Relaxed structures: Ni(111) on InTaO4(010) (wolframite structure)

The metal film is strained to fit the substrate, and the learned potential PET-MAD placed it. DFT then relaxed the substrate's upper half and the film's two nearest planes, with the rest of the film rigid.

The substrate's slab alone (8 In, 32 O and 8 Ta atoms), relaxed in r2SCAN+rVV10:
48
Lattice="-0.1095 4.8298 0 -10.3097 0 0 0 0 29.2375" pbc="T T F"
O -7.448 1.256 5.5
O -2.293 1.256 5.5
O -5.545 3.577 5.501
O -0.39 3.577 5.501
In -9.018 0.001 6.025
In -3.864 0.001 6.025
Ta -6.496 2.417 6.626
Ta -1.342 2.417 6.626
O -10.067 1.354 7.151
O -4.913 1.354 7.151
O -8.081 3.478 7.151
O -2.926 3.478 7.151
O -7.455 1.372 8.291
O -2.3 1.372 8.291
O -5.54 3.458 8.292
O -0.385 3.458 8.292
Ta -9.075 2.415 8.741
Ta -3.92 2.415 8.741
In -6.443 0 9.555
In -1.289 0 9.555
O -9.827 1.162 9.925
O -4.672 1.162 9.925
O -8.325 3.667 9.925
O -3.17 3.667 9.925
O -7.25 1.163 11.269
O -2.096 1.163 11.269
O -5.746 3.666 11.269
O -0.591 3.666 11.269
In -9.13 4.829 11.653
In -3.976 4.829 11.653
Ta -6.498 2.415 12.454
Ta -1.343 2.415 12.454
O -10.036 1.372 12.91
O -4.881 1.372 12.91
O -8.115 3.457 12.911
O -2.961 3.457 12.911
O -7.493 1.351 14.045
O -2.338 1.351 14.045
O -5.503 3.478 14.045
O -0.348 3.478 14.045
Ta -9.075 2.414 14.574
Ta -3.921 2.414 14.574
In -6.553 4.829 15.172
In -1.398 4.829 15.172
O -10.028 1.255 15.699
O -4.873 1.255 15.699
O -8.123 3.574 15.699
O -2.968 3.574 15.699

The strained film alone (40 Ni atoms), relaxed in r2SCAN+rVV10:
40
Lattice="-0.1095 4.8298 0 -10.3097 0 0 0 0 29.2375" pbc="T T F"
Ni -6.711 0.12 17.947
Ni -2.598 0.603 17.947
Ni -8.795 1.086 17.947
Ni -4.682 1.569 17.947
Ni -0.569 2.052 17.947
Ni -6.766 2.535 17.947
Ni -2.653 3.018 17.947
Ni -8.849 3.501 17.947
Ni -4.736 3.983 17.947
Ni -0.624 4.466 17.947
Ni -5.342 0.342 19.956
Ni -1.229 0.825 19.956
Ni -7.426 1.308 19.956
Ni -3.313 1.791 19.956
Ni -9.51 2.274 19.956
Ni -5.397 2.757 19.956
Ni -1.284 3.24 19.956
Ni -7.481 3.723 19.956
Ni -3.368 4.206 19.956
Ni -9.564 4.689 19.956
Ni -8.081 0.074 21.975
Ni -3.968 0.557 21.975
Ni -10.165 1.04 21.975
Ni -6.052 1.523 21.975
Ni -1.939 2.006 21.975
Ni -8.136 2.489 21.975
Ni -4.023 2.972 21.975
Ni -10.22 3.455 21.975
Ni -6.107 3.938 21.975
Ni -1.994 4.421 21.975
Ni -6.71 0.235 23.976
Ni -2.597 0.718 23.976
Ni -8.794 1.201 23.976
Ni -4.681 1.684 23.976
Ni -0.568 2.167 23.976
Ni -6.765 2.65 23.976
Ni -2.652 3.133 23.976
Ni -8.849 3.616 23.976
Ni -4.736 4.099 23.976
Ni -0.623 4.582 23.976
